Relaxed surfaces of Ti3Ge (P42/n)

Miller indices refer to the conventional cell with roughly a = 10.2 Å, c = 5.1 Å. A slab's termination, or an adsorbate's site, needn't be the most stable one. Unless it was free, the lattice is the bulk crystal's, which may come from another functional.

A (110) slab (8 Ge and 24 Ti atoms), relaxed in RPBE:
32
Lattice="5.1734 0 0 0 14.6259 0 0 0 20.5355" pbc="T T F"
Ge 0.226 5.526 7.612
Ge 4.948 12.839 7.612
Ti 3.948 3.394 7.709
Ti 1.226 10.707 7.709
Ti 2.797 5.995 7.856
Ti 2.376 13.308 7.856
Ti 0.038 0.816 8.005
Ti 5.136 8.129 8.005
Ge 2.64 1.217 8.222
Ge 2.534 8.53 8.222
Ti 1.318 3.457 8.943
Ti 3.855 10.77 8.943
Ti 1.252 6.675 10.05
Ti 3.921 13.988 10.05
Ti 4.064 5.006 10.178
Ti 1.109 12.319 10.178
Ti 4.064 2.307 10.357
Ti 1.109 9.62 10.357
Ti 1.252 0.638 10.485
Ti 3.921 7.951 10.485
Ti 1.318 3.856 11.592
Ti 3.855 11.169 11.592
Ge 2.64 6.095 12.313
Ge 2.534 13.408 12.313
Ti 0.038 6.497 12.531
Ti 5.136 13.81 12.531
Ti 2.797 1.318 12.68
Ti 2.376 8.631 12.68
Ti 3.948 3.918 12.826
Ti 1.226 11.231 12.826
Ge 0.226 1.787 12.924
Ge 4.948 9.1 12.924

A (110) slab with N added as an adsorbate (8 Ge, 1 N and 24 Ti atoms), relaxed in RPBE with the first 16 atoms held:
33
Lattice="5.1734 0 0 0 14.6259 0 0 0 20.5355" pbc="T T F"
Ge 0.226 5.526 6.362
Ge 4.948 12.839 6.362
Ti 3.948 3.394 6.459
Ti 1.226 10.707 6.459
Ti 2.797 5.995 6.606
Ti 2.376 13.308 6.606
Ti 0.038 0.816 6.755
Ti 5.136 8.129 6.755
Ge 2.64 1.217 6.972
Ge 2.534 8.53 6.972
Ti 1.318 3.457 7.693
Ti 3.855 10.77 7.693
Ti 1.252 6.675 8.8
Ti 3.921 13.988 8.8
Ti 4.064 5.006 8.928
Ti 1.109 12.319 8.928
Ti 4.093 2.301 9.078
Ti 1.119 9.625 9.117
Ti 1.24 0.609 9.195
Ti 3.92 7.977 9.234
Ti 3.839 11.186 10.337
Ti 1.243 3.943 10.55
Ge 2.744 6.191 10.959
Ge 2.518 13.445 11.048
Ti 2.632 1.374 11.343
Ti 5.116 13.796 11.27
Ti 0.123 6.575 11.428
Ti 2.409 8.693 11.464
Ge 0.061 1.73 11.627
Ti 1.254 11.276 11.598
Ge 4.971 9.171 11.68
Ti 3.872 3.972 11.881
N 0.32 4.812 12.086
